Relaxed point defects in TlAl3RbCs3S8 (P-1)

Each is one defect in a periodic cell, named by the atoms that it adds and removes. Nearby atoms may have rearranged, and its site needn't be the most stable one. Unless it was free, the lattice is the bulk crystal's, which may come from another functional.

Be in place of one Al atom (Al11BeCs12Rb4S32Tl4, charge -1), loosely relaxed in r2SCAN:
64
Lattice="7.7463 -7.5653 0.0117 -7.7434 -7.5705 0.0122 1.8869 1.8693 -15.8879" pbc="T T T"
S -0.07 -4.731 -14.601
S 7.63 -4.733 -14.586
S -0.243 -0.98 -14.558
S -0.245 -8.54 -14.545
Cs -3.882 -4.742 -14.21
Cs 3.768 -4.74 -14.248
Rb 4.028 -0.944 -14.15
Rb 4.03 -8.557 -14.14
Al 7.642 -6.627 -13.274
Al -0.101 -10.431 -13.248
Al -0.129 -6.605 -13.242
Al -0.126 -2.882 -13.224
S 1.843 -6.799 -12.164
S 1.825 0.771 -12.169
S 1.829 -10.259 -12.133
S 1.848 -2.689 -12.149
S -1.918 -10.464 -11.913
S 5.826 -6.594 -11.937
S -1.903 -6.514 -11.911
S -1.906 -2.977 -11.902
Be -1.889 -4.749 -10.717
Tl 1.78 -4.747 -10.661
Tl 1.994 -12.314 -10.644
Al 5.84 -4.747 -10.643
Cs 3.856 -8.602 -9.777
Cs -3.89 -8.448 -9.777
Cs -0.062 -8.438 -9.587
Cs -0.064 -1.044 -9.599
S -3.595 -4.751 -9.362
S 4.007 -4.752 -9.297
S -0.16 -12.319 -9.177
S -0.29 -4.75 -9.235
S 2.06 -8.519 -6.685
S 2.06 -0.95 -6.696
S -2.144 -8.525 -6.566
S 5.601 -8.51 -6.565
Cs 1.969 -12.311 -6.381
Cs 1.915 -4.742 -6.399
Cs -1.959 -4.743 -6.188
Cs 5.784 -4.74 -6.169
Al -3.964 -8.524 -5.2
Tl -0.004 -8.523 -5.157
Al 3.78 -8.518 -5.202
Tl -0.004 -0.95 -5.17
S 3.805 -10.38 -3.935
S -3.942 -6.668 -3.922
S 3.797 -6.661 -3.927
S 3.797 -2.815 -3.947
S 0.053 -14.014 -3.709
S 0.052 -10.604 -3.736
S 0.048 -6.449 -3.723
S 0.045 -3.031 -3.748
Al 1.983 -10.403 -2.606
Al -5.763 -6.645 -2.59
Al 1.979 -6.641 -2.593
Al 1.976 -2.834 -2.618
Rb -2.108 -12.3 -1.609
Cs -1.907 -8.537 -1.584
Cs 5.837 -8.528 -1.586
Rb -2.104 -4.734 -1.617
S 2.117 -12.292 -1.307
S -5.771 -8.535 -1.283
S 1.978 -8.533 -1.286
S 2.112 -4.723 -1.319

Be in place of one Al atom (Al11BeCs12Rb4S32Tl4, charge +1), loosely relaxed in r2SCAN:
64
Lattice="7.7463 -7.5653 0.0117 -7.7434 -7.5705 0.0122 1.8869 1.8693 -15.8879" pbc="T T T"
S -0.148 -8.532 -14.538
S -0.055 -4.759 -14.533
S -0.455 -1.127 -14.541
S 0.504 -12.132 -14.42
Cs -3.641 -4.642 -14.352
Rb 3.803 -8.529 -14.278
Cs 3.66 -4.714 -14.264
Rb 4.002 -0.953 -14.292
Be 7.232 -7.187 -13.194
Al -0.093 -6.63 -13.235
S 8.986 -6.036 -13.162
Al -0.178 -2.91 -13.198
Al 0.027 -10.265 -13.107
S 1.814 -6.774 -12.072
S 5.687 -6.713 -12.069
S 1.759 -2.523 -12.096
S -1.949 -6.699 -11.963
S 5.875 -2.963 -11.972
S 1.896 -10.061 -11.908
S -1.971 -2.96 -11.832
Tl 1.851 -12.258 -10.756
Al 5.841 -4.877 -10.774
Al -1.923 -4.861 -10.658
Tl 1.862 -4.665 -10.693
Cs -3.859 -8.689 -9.645
Cs 3.865 -8.425 -9.639
Cs -0.06 -8.471 -9.431
S -3.809 -5.048 -9.384
S 4.05 -4.758 -9.351
Cs -0.101 -1.111 -9.418
S -0.178 -12.608 -9.292
S -0.211 -4.815 -9.159
S 2.085 -8.518 -6.653
S 2.067 -0.97 -6.674
S -2.123 -8.516 -6.537
S 5.624 -8.532 -6.53
Cs 1.943 -12.329 -6.299
Cs 1.954 -4.753 -6.296
Cs 5.812 -4.746 -6.153
Cs -1.952 -4.746 -6.097
Al -3.953 -8.526 -5.183
Al 3.803 -8.524 -5.166
Tl 0.023 -8.499 -5.125
Tl 0.015 -0.974 -5.124
S 3.843 -10.379 -3.901
S -3.929 -6.664 -3.918
S 3.842 -6.663 -3.901
S 3.829 -2.818 -3.935
S 0.056 -14.029 -3.692
S 0.073 -10.589 -3.734
S 0.077 -6.429 -3.695
S 0.06 -3.033 -3.684
Al 2.004 -10.385 -2.606
Al -5.751 -6.642 -2.593
Al 2.017 -6.637 -2.58
Al 2.014 -2.83 -2.598
Rb -2.058 -12.275 -1.728
Rb -2.127 -4.741 -1.65
Cs -1.882 -8.51 -1.606
Cs 5.869 -8.516 -1.491
S 2.116 -12.281 -1.324
S -5.738 -8.525 -1.268
S 2.001 -8.521 -1.268
S 2.182 -4.722 -1.298

Be in place of one Al atom (Al11BeCs12Rb4S32Tl4, atomic moments summing to 0.6 μB), loosely relaxed in r2SCAN:
64
Lattice="7.7463 -7.5653 0.0117 -7.7434 -7.5705 0.0122 1.8869 1.8693 -15.8879" pbc="T T T"
S 7.675 -4.747 -14.552
S -0.155 -8.525 -14.52
S -0.371 -1.001 -14.528
S 0.124 -4.622 -14.388
Cs 3.937 -4.807 -14.304
Rb 4.024 -0.977 -14.261
Rb 3.953 -8.558 -14.196
Cs -3.988 -4.756 -14.248
Al 7.6 -6.686 -13.276
Be -0.345 -2.747 -13.279
Al -0.078 -10.439 -13.23
Al -0.028 -6.616 -13.21
S 1.635 -2.866 -12.552
S 1.803 0.638 -12.155
S 1.839 -10.283 -12.082
S 1.884 -6.845 -12.063
S -1.898 -6.588 -11.967
S -1.954 -2.863 -12.002
S -1.926 -10.426 -11.939
S 5.804 -6.587 -11.905
Tl 1.869 -4.688 -10.766
Tl 1.876 -12.398 -10.704
Al -1.899 -4.691 -10.732
Al 5.845 -4.713 -10.672
Cs 3.846 -8.572 -9.727
Cs -3.891 -8.499 -9.729
Cs -0.077 -1.003 -9.593
Cs -0.046 -8.513 -9.529
S -3.711 -4.79 -9.331
S 3.997 -4.621 -9.34
S -0.186 -12.323 -9.167
S -0.18 -4.671 -9.228
S 2.064 -8.519 -6.673
S 2.061 -0.948 -6.696
S -2.137 -8.515 -6.555
S 5.609 -8.52 -6.559
Cs 1.944 -12.314 -6.314
Cs 1.937 -4.734 -6.333
Cs -1.948 -4.74 -6.138
Cs 5.791 -4.743 -6.135
Al -3.963 -8.517 -5.194
Al 3.787 -8.526 -5.192
Tl 0.002 -0.954 -5.156
Tl 0.003 -8.519 -5.14
S -3.918 -10.377 -3.926
S 3.816 -10.389 -3.927
S -3.925 -6.663 -3.915
S 3.814 -6.665 -3.923
S 0.059 -14.022 -3.695
S 0.046 -10.595 -3.717
S 0.054 -6.441 -3.715
S 0.057 -3.027 -3.726
Al 1.99 -10.409 -2.606
Al -5.748 -6.644 -2.59
Al 1.992 -6.641 -2.599
Al 2 -2.832 -2.617
Rb -2.086 -12.304 -1.625
Cs -1.881 -8.487 -1.552
Cs 5.827 -8.534 -1.563
Rb -2.078 -4.71 -1.566
S 2.126 -12.297 -1.301
S -5.743 -8.534 -1.278
S 1.975 -8.534 -1.295
S 2.138 -4.725 -1.32
